Relaxed structures from a DFT study of an O vacancy holding one H in amorphous In-Ga-Zn oxide (In:Ga:Zn = 5:1:3)

They can include metastable forms and reference structures, such as a clean host or a free molecule. Learned potentials proposed many of the starting structures, and made any amorphous part.

A periodic cell (Ga8HIn40O95Zn24, charge +1), relaxed in r2SCAN:
168
Lattice="12.8931 0 0 0 12.8931 0 0 0 12.8931" pbc="T T T"
O 7.638 3.089 0.175
O 4.197 9.997 0.153
O 7.311 10.749 0.236
O 5.979 7.902 0.298
Zn 9.252 1.934 0.411
O 12.106 8.422 0.539
In 1.505 4.712 0.723
O 4.279 2.588 0.935
In 6.232 1.615 0.998
In 3.996 7.808 1.002
O 9.081 8.451 0.968
O 12.47 2.885 1.064
O 3.31 5.841 1.066
O 8.236 0.654 1.482
Zn 0.615 7.658 1.515
O 6.175 5.453 1.647
O 9.604 5.602 1.567
O 12.738 5.794 1.564
Zn 7.236 8.935 1.624
Zn 0.999 11.725 1.593
In 10.834 9.748 1.745
Zn 4.492 11.164 1.711
In 7.977 4.268 1.922
O 5.481 12.793 1.931
Zn 2.862 1.832 2.048
O 9.675 2.89 2.113
In 4.456 4.322 2.227
In 7.498 11.692 2.182
O 1.31 0.678 2.253
In 11.237 4.337 2.268
O 2.354 3.698 2.403
Ga 9.379 7.195 2.355
Ga 12.61 1.635 2.462
H 1.733 8.213 2.523
O 5.987 10.152 2.587
O 12.57 10.718 2.609
O 2.687 11.084 2.57
O 11.262 0.454 2.821
O 6.368 2.913 2.83
O 9.268 10.673 2.854
O 4.503 7.844 3.019
O 7.84 7.823 3.21
O 10.707 8.075 3.282
In 9.271 1.163 3.399
In 6.202 6.583 3.522
O 12.531 2.98 3.735
O 3.77 1.416 3.769
In 1.39 9.805 3.767
Zn 1.227 4.152 3.876
O 7.728 5.101 3.914
Zn 5.54 0.448 4.011
O 7.408 12.878 4.034
O 10.918 5.271 4.13
O 4.548 5.31 4.202
O 1.171 6.009 4.193
In 2.701 12.525 4.172
In 2.994 6.934 4.283
Zn 9.283 9.285 4.359
In 5.142 9.626 4.431
In 11.629 11.902 4.38
In 12.137 6.864 4.513
In 7.036 3.248 4.838
O 0.28 8.587 4.897
O 3.104 9.037 4.918
O 0.969 11.556 4.929
O 4.536 11.626 4.932
O 9.064 2.612 4.98
O 7.294 9.95 5.192
O 9.797 12.875 5.164
O 10.712 10.259 5.342
Zn 10.39 4.012 5.439
Zn 8.413 5.91 5.484
O 1.745 3.368 5.627
O 5.874 7.638 5.577
In 3.628 2.34 5.709
Zn 0.077 2.402 5.657
In 8.078 11.803 5.739
O 5.748 1.861 5.792
O 12.262 0.625 5.868
O 8.811 7.715 6.057
O 2.805 0.471 6.167
O 6.843 4.726 6.397
O 3.083 6.615 6.411
In 5.056 5.844 6.501
Ga 7.24 8.612 6.458
In 12.096 9.265 6.538
O 11.796 7.057 6.638
In 10.303 1.289 6.715
O 11.521 3.088 6.8
Zn 2.118 4.919 6.815
Zn 2.821 8.579 6.829
O 9.515 5.044 6.866
In 0.929 12.552 6.92
O 3.95 3.96 6.992
In 4.187 11.855 7.113
O 6.398 12.091 7.109
O 4.235 9.713 7.642
O 8.547 1.957 7.749
O 1.107 8.67 7.725
O 12.48 11.068 7.669
O 9.009 11.617 7.66
In 6.477 1.264 7.769
In 9.938 7.029 7.765
In 8.032 4.199 8.109
Zn 11.902 4.251 8.244
O 7.189 9.142 8.191
O 2.301 11.641 8.246
O 1.102 1.305 8.329
O 0.882 5.133 8.291
O 10.901 8.856 8.431
O 4.573 0.615 8.512
In 12.888 7.065 8.539
O 5.224 5.734 8.612
Ga 4.665 3.975 8.707
In 10.65 10.963 8.712
O 10.972 0.769 8.815
In 7.324 11.179 8.857
O 6.281 3.131 8.961
O 8.366 6.282 9.033
Zn 2.847 1.199 9.096
O 11.201 5.816 9.117
In 1.049 10.219 9.162
Ga 12.576 1.462 9.389
Ga 4.402 9.627 9.444
O 7.207 0.307 9.643
Zn 7.254 7.779 9.6
O 3.282 3.252 9.681
In 9.096 1.204 9.802
O 12.532 3.234 9.947
O 8.779 3.458 10.065
In 1.533 4.445 10.236
O 5.552 10.977 10.187
O 2.702 6.283 10.282
Zn 4.602 6.357 10.321
O 0.384 8.224 10.339
O 5.287 8.205 10.311
Zn 5.298 0.214 10.435
O 2.782 9.803 10.396
O 12.204 10.779 10.375
O 9.504 11.783 10.405
In 9.705 5.393 10.646
O 3.296 0.737 11.02
O 7.945 9.052 11.01
In 6.935 3.544 11.136
O 12.837 0.783 11.198
Ga 1.599 7.249 11.336
O 5.193 4.729 11.468
O 10.502 7.276 11.48
In 11.634 9.022 11.47
Zn 1.698 0.085 11.635
In 11.242 12.315 11.562
O 5.777 1.741 11.664
In 3.87 2.752 11.745
O 7.886 5.857 11.74
O 10.249 1.362 11.759
O 0.606 5.777 11.864
In 6.034 9.617 11.878
Zn 8.793 10.651 11.915
In 11.944 2.803 11.957
O 1.846 3.339 12.057
O 10.83 4.499 12.176
Zn 8.688 7.606 12.189
Ga 2.565 10.03 12.206
O 1.406 11.377 12.622
Zn 6.213 5.994 12.68
Zn 11.674 6.21 12.724
O 10.638 10.67 12.684
O 2.143 8.27 12.792

A periodic cell (Ga8HIn40O95Zn24, charge +1), relaxed in HSE06:
168
Lattice="12.8931 0 0 0 12.8931 0 0 0 12.8931" pbc="T T T"
O 4.21 10.005 0.149
O 7.624 3.092 0.186
O 5.974 7.902 0.302
O 7.313 10.735 0.253
Zn 9.231 1.923 0.425
O 12.137 8.488 0.572
In 1.529 4.732 0.708
O 4.293 2.598 0.946
In 6.23 1.624 1.025
O 12.401 2.871 1.028
In 4.002 7.817 1
O 9.108 8.455 0.979
O 3.316 5.858 1.06
O 8.225 0.653 1.505
O 12.73 5.772 1.515
Zn 0.6 7.631 1.53
O 6.179 5.435 1.648
O 9.592 5.585 1.602
Zn 7.247 8.944 1.625
Zn 1.008 11.724 1.604
Zn 4.495 11.166 1.717
In 10.839 9.766 1.759
In 7.973 4.253 1.949
O 5.488 12.8 1.943
Zn 2.855 1.841 2.062
O 9.667 2.886 2.124
O 1.283 0.702 2.161
In 4.445 4.343 2.208
In 7.492 11.695 2.194
In 11.231 4.33 2.266
Ga 12.592 1.633 2.423
O 2.358 3.715 2.385
Ga 9.381 7.195 2.354
H 1.74 8.254 2.509
O 5.986 10.16 2.606
O 12.565 10.737 2.632
O 2.691 11.098 2.599
O 6.379 2.903 2.846
O 9.254 10.662 2.841
O 11.251 0.467 2.858
O 4.502 7.846 3.012
O 7.828 7.806 3.19
O 10.703 8.068 3.292
In 9.264 1.164 3.416
In 6.193 6.582 3.502
O 12.556 2.975 3.695
O 3.744 1.392 3.782
In 1.377 9.812 3.775
Zn 1.233 4.173 3.865
O 7.701 5.101 3.927
Zn 5.548 0.449 4.024
O 7.42 12.866 4.047
O 10.973 5.252 4.126
O 1.173 6.048 4.108
O 4.541 5.326 4.178
In 2.729 12.494 4.214
In 2.997 6.945 4.272
Zn 9.295 9.297 4.356
In 5.143 9.621 4.433
In 11.637 11.925 4.402
In 12.141 6.869 4.518
In 7.026 3.246 4.846
O 0.272 8.595 4.899
O 3.104 9.034 4.91
O 0.979 11.565 4.936
O 9.044 2.62 4.971
O 4.543 11.607 4.964
O 7.3 9.956 5.205
O 9.793 12.892 5.2
O 10.731 10.274 5.332
Zn 10.366 4.027 5.434
Zn 8.348 5.917 5.509
Zn 0.058 2.413 5.615
O 1.74 3.379 5.614
O 5.876 7.634 5.576
In 3.611 2.33 5.707
O 5.735 1.864 5.793
In 8.084 11.804 5.754
O 12.273 0.627 5.884
O 8.794 7.712 6.068
O 2.809 0.469 6.188
O 6.816 4.712 6.405
O 3.079 6.606 6.387
In 5.043 5.841 6.486
Ga 7.233 8.618 6.461
In 12.093 9.265 6.535
O 11.798 7.049 6.628
In 10.313 1.309 6.727
O 11.517 3.102 6.787
Zn 2.12 4.91 6.831
Zn 2.816 8.578 6.826
O 9.478 5.037 6.858
In 0.925 12.544 6.93
O 3.942 3.946 6.982
In 4.181 11.844 7.132
O 6.4 12.102 7.109
O 8.539 1.949 7.745
In 9.939 7.007 7.738
O 1.093 8.656 7.727
O 4.233 9.709 7.658
O 12.462 11.06 7.678
O 8.999 11.562 7.67
In 6.468 1.258 7.769
In 8.017 4.19 8.108
O 7.167 9.147 8.191
O 2.286 11.592 8.205
Zn 11.93 4.241 8.254
O 0.888 5.149 8.313
O 1.108 1.26 8.363
O 10.899 8.833 8.394
O 4.576 0.591 8.525
In 12.862 7.069 8.542
O 5.207 5.724 8.586
Ga 4.667 3.969 8.69
In 10.637 10.913 8.715
O 10.963 0.819 8.815
In 7.303 11.178 8.843
O 6.273 3.118 8.946
O 8.37 6.286 9.015
Zn 2.862 1.224 9.118
O 11.188 5.811 9.097
In 1.044 10.203 9.152
Ga 12.581 1.455 9.403
Ga 4.408 9.619 9.456
O 7.217 0.3 9.636
Zn 7.272 7.796 9.605
O 3.294 3.256 9.683
In 9.091 1.202 9.788
O 12.56 3.225 9.962
O 8.747 3.464 10.059
In 1.554 4.45 10.248
O 5.563 10.965 10.196
O 2.723 6.273 10.291
Zn 4.621 6.348 10.307
O 0.39 8.215 10.337
O 5.293 8.205 10.323
Zn 5.3 0.206 10.442
O 2.781 9.812 10.389
O 12.206 10.755 10.375
O 9.524 11.774 10.394
In 9.679 5.42 10.62
O 3.282 0.755 11.04
O 7.952 9.067 11.017
In 6.929 3.506 11.139
O 12.813 0.774 11.206
Ga 1.623 7.256 11.322
O 5.232 4.722 11.46
O 10.547 7.293 11.478
In 11.679 9.031 11.514
In 11.235 12.306 11.54
Zn 1.686 0.1 11.67
O 5.777 1.731 11.676
O 7.91 5.917 11.724
O 10.218 1.352 11.751
In 3.886 2.751 11.755
O 0.633 5.782 11.848
In 11.877 2.795 11.935
In 6.046 9.608 11.885
Zn 8.801 10.655 11.928
O 1.896 3.372 12.063
O 10.804 4.504 12.113
Zn 8.736 7.636 12.189
Ga 2.581 10.032 12.199
O 1.432 11.374 12.632
Zn 6.257 5.992 12.686
Zn 11.697 6.167 12.668
O 10.648 10.689 12.69
O 2.173 8.27 12.773

A periodic cell (Ga8In40O96Zn24), relaxed in r2SCAN:
168
Lattice="12.8931 0 0 0 12.8931 0 0 0 12.8931" pbc="T T T"
O 7.638 3.096 0.149
O 4.154 10.067 0.143
O 7.285 10.783 0.202
Zn 9.251 1.945 0.384
O 5.842 7.931 0.356
O 12.031 8.354 0.476
In 1.536 4.772 0.673
O 4.266 2.622 0.917
In 6.226 1.644 0.967
O 12.418 2.861 1.026
O 3.376 5.84 0.968
O 9.018 8.449 0.97
In 3.822 7.896 1.171
Zn 0.575 7.671 1.443
O 8.246 0.661 1.451
O 9.616 5.616 1.537
O 6.199 5.46 1.648
O 12.751 5.758 1.598
Zn 1.006 11.74 1.573
Zn 7.162 8.892 1.652
In 10.829 9.74 1.714
Zn 4.498 11.213 1.689
In 7.977 4.283 1.892
O 5.487 12.836 1.903
Zn 2.85 1.863 2.032
O 9.664 2.898 2.093
In 7.514 11.699 2.141
O 1.298 0.706 2.202
In 4.448 4.359 2.207
In 11.235 4.331 2.261
Ga 12.589 1.627 2.418
O 2.329 3.737 2.363
Ga 9.381 7.199 2.352
O 2.034 8.077 2.522
O 2.706 11.155 2.545
O 6.004 10.207 2.572
O 12.584 10.688 2.554
O 11.254 0.435 2.788
O 6.379 2.916 2.813
O 9.287 10.684 2.836
O 4.659 7.891 3.111
O 7.866 7.827 3.244
O 10.73 8.074 3.249
In 9.267 1.164 3.371
In 6.221 6.565 3.552
O 3.761 1.444 3.747
O 12.495 2.972 3.695
In 1.449 9.794 3.718
Zn 1.212 4.122 3.843
O 7.759 5.098 3.904
O 7.406 0.002 4
Zn 5.538 0.475 3.967
O 10.894 5.28 4.12
O 4.505 5.329 4.168
In 2.936 7.032 4.24
In 2.718 12.537 4.164
Zn 9.285 9.282 4.34
In 11.629 11.885 4.341
In 5.171 9.646 4.426
In 12.16 6.84 4.508
O 1.181 5.867 4.583
In 7.036 3.254 4.82
O 0.296 8.579 4.842
O 0.96 11.569 4.879
O 4.577 11.673 4.907
O 9.059 2.604 4.964
O 3.143 9.142 4.956
O 9.791 12.867 5.122
O 7.294 9.962 5.196
O 10.718 10.252 5.321
Zn 10.364 4.016 5.426
Zn 8.411 5.94 5.476
Zn 0.043 2.382 5.624
O 1.72 3.292 5.59
O 5.927 7.629 5.629
In 3.62 2.362 5.694
In 8.052 11.83 5.713
O 5.743 1.878 5.782
O 12.237 0.608 5.857
O 8.831 7.74 6.055
O 2.815 0.477 6.154
O 6.828 4.744 6.366
O 3.106 6.7 6.386
In 5.026 5.867 6.479
Ga 7.26 8.634 6.479
In 12.124 9.265 6.493
Zn 1.987 5.043 6.564
O 11.786 7.08 6.621
In 10.273 1.266 6.695
O 11.493 3.074 6.776
Zn 2.863 8.636 6.833
O 3.911 4.007 6.942
O 9.505 5.06 6.862
In 0.932 12.547 6.877
In 4.202 11.871 7.086
O 6.408 12.118 7.115
O 4.3 9.745 7.638
O 12.474 11.069 7.633
O 9.023 11.705 7.618
O 8.533 1.993 7.727
O 1.114 8.681 7.688
In 6.46 1.294 7.762
In 9.936 7.051 7.764
In 7.993 4.234 8.087
Zn 11.879 4.266 8.195
O 0.864 5.129 8.195
O 7.27 9.193 8.208
O 2.3 11.605 8.171
O 1.092 1.268 8.326
O 10.892 8.871 8.421
O 4.564 0.622 8.51
In 0.016 7.059 8.489
O 5.215 5.75 8.598
Ga 4.626 3.999 8.652
In 10.636 10.967 8.657
O 10.944 0.773 8.813
O 6.249 3.164 8.937
In 7.365 11.234 8.874
O 8.347 6.305 9.025
Zn 2.841 1.225 9.082
O 11.199 5.828 9.097
In 1.033 10.227 9.128
Ga 12.558 1.46 9.364
Ga 4.414 9.681 9.442
O 7.207 0.357 9.64
O 3.261 3.261 9.644
Zn 7.228 7.805 9.599
In 9.075 1.281 9.778
O 12.52 3.242 9.902
O 8.747 3.497 10.043
In 1.512 4.455 10.159
O 2.646 6.302 10.2
O 5.573 11.007 10.199
Zn 4.552 6.384 10.287
O 0.349 8.237 10.282
O 5.26 8.226 10.293
O 12.18 10.791 10.338
Zn 5.293 0.241 10.435
O 2.777 9.865 10.354
O 9.447 11.707 10.359
In 9.679 5.412 10.622
O 3.272 0.767 11.014
In 6.909 3.634 11.138
O 7.886 9 11.058
O 12.802 0.791 11.177
Ga 1.57 7.27 11.285
In 11.583 9.011 11.399
O 5.13 4.761 11.454
O 10.432 7.277 11.453
In 11.191 12.31 11.508
Zn 1.671 0.114 11.624
O 5.758 1.79 11.639
O 10.219 1.365 11.712
In 3.85 2.791 11.724
O 7.801 5.818 11.743
O 0.578 5.811 11.848
In 11.944 2.819 11.92
In 5.981 9.609 11.911
Zn 8.764 10.602 11.901
O 1.815 3.375 12.009
O 10.819 4.513 12.136
Zn 8.628 7.555 12.218
Ga 2.544 10.065 12.165
O 10.623 10.654 12.647
O 1.37 11.4 12.59
Zn 6.084 6.056 12.695
Zn 11.641 6.223 12.725
O 2.11 8.313 12.692

A periodic cell (Ga8HIn40O95Zn24, charge +1), relaxed in r2SCAN:
168
Lattice="12.8931 0 0 0 12.8931 0 0 0 12.8931" pbc="T T T"
O 4.231 10.045 0.125
O 7.654 3.095 0.183
O 7.322 10.759 0.229
O 5.98 7.922 0.288
Zn 9.27 1.936 0.427
O 12.133 8.37 0.532
In 1.558 4.766 0.703
O 4.283 2.585 0.923
In 6.244 1.627 0.986
In 4.001 7.858 1.015
O 9.081 8.457 0.962
O 12.437 2.814 1.069
O 3.361 5.866 1.067
O 8.243 0.664 1.485
Zn 0.854 8.172 1.498
O 6.202 5.462 1.647
O 9.619 5.606 1.591
Zn 7.227 8.955 1.616
Zn 1.016 11.72 1.589
O 12.807 5.721 1.662
In 10.811 9.749 1.732
Zn 4.497 11.196 1.702
In 7.99 4.274 1.93
O 5.496 12.818 1.926
Zn 2.868 1.823 2.043
O 9.671 2.893 2.135
In 4.491 4.313 2.22
In 7.498 11.709 2.177
O 1.312 0.671 2.26
In 11.257 4.311 2.253
Ga 9.349 7.2 2.348
O 2.386 3.708 2.386
Ga 12.596 1.593 2.464
O 2.713 11.12 2.542
O 5.991 10.181 2.58
O 12.522 10.746 2.566
O 11.238 0.434 2.834
O 6.354 2.93 2.833
H 0.758 6.016 2.94
O 9.253 10.679 2.852
O 4.557 7.874 3.014
O 7.826 7.844 3.204
O 10.657 8.095 3.292
In 9.271 1.155 3.413
In 6.213 6.585 3.524
In 1.379 9.684 3.643
O 12.541 2.931 3.75
O 3.75 1.405 3.776
Zn 1.279 4.005 3.887
O 7.734 5.105 3.929
O 1.12 5.986 3.895
O 7.402 -0.001 4.039
Zn 5.526 0.446 4
O 10.964 5.234 4.14
O 4.528 5.333 4.183
In 2.997 6.978 4.202
In 2.681 12.481 4.17
Zn 9.251 9.311 4.361
In 5.149 9.641 4.422
In 11.64 11.875 4.371
In 11.991 6.93 4.543
In 7.035 3.245 4.844
O 0.341 8.495 4.94
O 3.121 9.041 4.901
O 0.966 11.453 4.904
O 4.547 11.635 4.935
O 9.058 2.602 4.995
O 7.296 9.947 5.198
O 9.796 12.852 5.177
O 10.744 10.217 5.325
Zn 10.373 4.008 5.45
Zn 8.369 5.906 5.528
O 5.868 7.626 5.587
In 3.627 2.313 5.714
Zn 0.059 2.381 5.68
O 1.731 3.373 5.657
In 8.058 11.813 5.744
O 5.746 1.861 5.799
O 12.267 0.595 5.863
O 8.796 7.709 6.078
O 2.784 0.453 6.152
O 2.998 6.578 6.305
O 6.825 4.723 6.408
In 5.015 5.838 6.462
Ga 7.224 8.609 6.467
In 12.139 9.271 6.543
In 10.296 1.266 6.726
O 11.77 7.054 6.66
O 11.507 3.073 6.814
Zn 2.794 8.577 6.785
Zn 2.132 4.884 6.884
O 9.513 5.046 6.88
In 0.931 12.523 6.902
O 3.945 3.942 6.989
In 4.19 11.851 7.109
O 6.399 12.098 7.119
O 4.229 9.699 7.614
O 1.113 8.662 7.736
O 12.484 11.062 7.678
O 9.015 11.61 7.658
In 6.479 1.276 7.776
O 8.547 1.963 7.763
In 9.921 7.04 7.794
In 8.038 4.206 8.127
Zn 11.881 4.251 8.25
O 7.179 9.152 8.195
O 2.307 11.641 8.24
O 1.096 1.3 8.312
O 0.867 5.138 8.305
O 4.568 0.631 8.496
O 10.915 8.854 8.451
O 5.163 5.758 8.575
In 12.872 7.072 8.555
Ga 4.668 3.986 8.706
In 10.654 10.962 8.718
O 10.97 0.767 8.819
In 7.334 11.189 8.862
O 6.287 3.156 8.972
Zn 2.838 1.202 9.086
O 11.195 5.816 9.132
O 8.361 6.28 9.058
In 1.058 10.222 9.166
Ga 12.577 1.466 9.382
Ga 4.423 9.62 9.413
O 7.208 0.316 9.647
Zn 7.252 7.784 9.597
O 3.276 3.265 9.675
In 9.099 1.216 9.816
O 12.528 3.238 9.949
O 8.802 3.471 10.084
In 1.526 4.457 10.247
O 5.556 10.982 10.166
O 2.697 6.294 10.272
Zn 4.599 6.368 10.313
O 0.386 8.242 10.335
O 5.299 8.207 10.3
Zn 5.3 0.231 10.427
O 2.806 9.808 10.367
O 12.21 10.791 10.376
O 9.508 11.793 10.408
In 9.743 5.396 10.697
O 3.304 0.75 11.01
O 7.953 9.06 11.002
O 12.84 0.795 11.191
In 6.954 3.578 11.151
Ga 1.607 7.274 11.326
O 5.197 4.751 11.457
O 10.506 7.286 11.498
In 11.632 9.028 11.461
Zn 1.699 0.119 11.637
In 11.251 12.324 11.564
O 5.789 1.764 11.653
In 3.879 2.763 11.735
O 10.254 1.372 11.763
O 7.899 5.841 11.767
O 0.625 5.814 11.889
In 6.045 9.633 11.861
Zn 8.799 10.661 11.91
In 11.951 2.817 11.964
O 1.852 3.356 12.061
O 10.902 4.553 12.233
Zn 8.687 7.612 12.178
Ga 2.614 10.093 12.165
O 1.418 11.397 12.604
Zn 6.206 6.016 12.683
O 10.648 10.665 12.675
Zn 11.739 6.298 12.825
O 2.176 8.33 12.75

A periodic cell (Ga8HIn40O95Zn24, charge +1), relaxed in HSE06:
168
Lattice="12.8931 0 0 0 12.8931 0 0 0 12.8931" pbc="T T T"
O 4.243 10.052 0.12
O 7.643 3.1 0.199
O 7.326 10.745 0.243
O 5.975 7.925 0.294
Zn 9.253 1.926 0.444
O 12.146 8.381 0.539
In 1.586 4.797 0.695
O 4.299 2.596 0.933
In 6.242 1.64 1.01
O 12.344 2.777 1.03
In 4.009 7.872 1.017
O 9.107 8.453 0.968
O 3.373 5.888 1.068
O 8.232 0.665 1.51
Zn 0.883 8.225 1.483
O 9.611 5.587 1.627
O 12.802 5.668 1.642
Zn 7.243 8.969 1.617
Zn 1.028 11.714 1.602
O 6.207 5.449 1.652
In 10.816 9.753 1.737
Zn 4.503 11.202 1.705
O 5.506 12.827 1.934
In 7.987 4.263 1.959
Zn 2.863 1.832 2.054
O 1.29 0.691 2.168
O 9.658 2.889 2.153
In 4.489 4.33 2.209
In 7.494 11.714 2.185
In 11.253 4.295 2.26
Ga 9.35 7.198 2.348
Ga 12.578 1.579 2.423
O 2.398 3.725 2.374
O 5.992 10.192 2.597
O 12.514 10.752 2.575
O 2.724 11.139 2.568
O 9.236 10.66 2.828
O 11.226 0.439 2.874
O 6.352 2.931 2.851
H 0.771 6.027 2.922
O 4.559 7.882 3.012
O 7.816 7.831 3.186
O 10.65 8.087 3.3
In 9.264 1.156 3.435
In 6.207 6.587 3.509
O 12.566 2.915 3.708
In 1.378 9.689 3.656
O 3.726 1.382 3.789
Zn 1.279 4.02 3.869
O 7.708 5.108 3.943
O 1.132 6.01 3.867
Zn 5.532 0.445 4.012
O 11.021 5.213 4.145
O 7.412 12.879 4.051
O 4.524 5.353 4.164
In 3.005 6.991 4.194
In 2.707 12.456 4.207
Zn 9.258 9.324 4.352
In 5.152 9.641 4.423
In 11.646 11.889 4.389
In 11.994 6.933 4.535
In 7.023 3.247 4.853
O 0.322 8.507 4.936
O 3.128 9.039 4.9
O 0.971 11.466 4.899
O 9.034 2.612 4.987
O 4.552 11.62 4.965
O 7.301 9.955 5.21
O 9.79 12.87 5.213
O 10.753 10.233 5.316
Zn 10.35 4.019 5.45
Zn 0.037 2.385 5.635
O 1.725 3.374 5.639
Zn 8.31 5.913 5.553
O 5.874 7.621 5.587
In 3.61 2.303 5.713
O 5.733 1.865 5.802
In 8.061 11.817 5.759
O 12.274 0.592 5.881
O 8.78 7.705 6.093
O 2.787 0.45 6.171
O 3.001 6.573 6.286
O 6.798 4.71 6.416
In 5.003 5.836 6.448
Ga 7.22 8.616 6.471
In 12.127 9.267 6.537
O 11.768 7.045 6.645
In 10.306 1.281 6.742
O 11.504 3.08 6.801
Zn 2.797 8.578 6.789
Zn 2.127 4.881 6.878
O 9.476 5.038 6.875
In 0.926 12.514 6.911
O 3.935 3.93 6.977
In 4.183 11.842 7.126
O 6.399 12.111 7.12
O 4.239 9.696 7.628
O 1.1 8.645 7.731
O 12.465 11.051 7.68
O 9.005 11.567 7.667
In 6.469 1.274 7.777
O 8.54 1.956 7.761
In 9.924 7.017 7.768
In 8.024 4.199 8.129
O 7.164 9.162 8.194
O 2.291 11.576 8.184
Zn 11.913 4.236 8.259
O 0.878 5.147 8.324
O 1.104 1.245 8.355
O 10.91 8.833 8.412
O 4.568 0.609 8.512
In 12.853 7.069 8.547
O 5.147 5.75 8.552
Ga 4.669 3.981 8.686
In 10.639 10.914 8.716
O 10.96 0.811 8.826
In 7.316 11.193 8.85
O 6.28 3.147 8.957
O 8.367 6.284 9.046
Zn 2.857 1.241 9.113
O 11.188 5.809 9.108
In 1.049 10.202 9.151
Ga 12.582 1.455 9.401
Ga 4.431 9.615 9.423
O 7.217 0.313 9.642
Zn 7.27 7.802 9.597
O 3.289 3.273 9.676
In 9.09 1.22 9.804
O 12.557 3.227 9.964
O 8.775 3.478 10.078
O 5.568 10.972 10.177
In 1.544 4.466 10.262
O 2.71 6.288 10.283
Zn 4.61 6.361 10.296
O 0.389 8.231 10.324
O 5.303 8.207 10.31
Zn 5.305 0.235 10.436
O 2.805 9.821 10.356
O 12.209 10.766 10.37
O 9.522 11.774 10.396
In 9.728 5.424 10.671
O 3.292 0.774 11.036
O 7.956 9.063 11.013
O 12.813 0.783 11.203
In 6.956 3.564 11.162
Ga 1.62 7.282 11.312
O 5.229 4.751 11.453
O 10.534 7.302 11.483
In 11.663 9.03 11.485
In 11.239 12.313 11.538
Zn 1.687 0.142 11.677
O 5.794 1.768 11.663
In 3.899 2.773 11.745
O 10.217 1.361 11.752
O 7.916 5.872 11.755
In 11.875 2.818 11.94
O 0.645 5.826 11.885
In 6.056 9.625 11.867
Zn 8.809 10.653 11.921
O 1.908 3.4 12.07
O 10.884 4.572 12.178
Zn 8.721 7.625 12.179
Ga 2.634 10.101 12.152
O 1.448 11.395 12.612
Zn 6.239 6.017 12.693
O 2.201 8.337 12.729
O 10.663 10.673 12.677
Zn 11.758 6.281 12.805
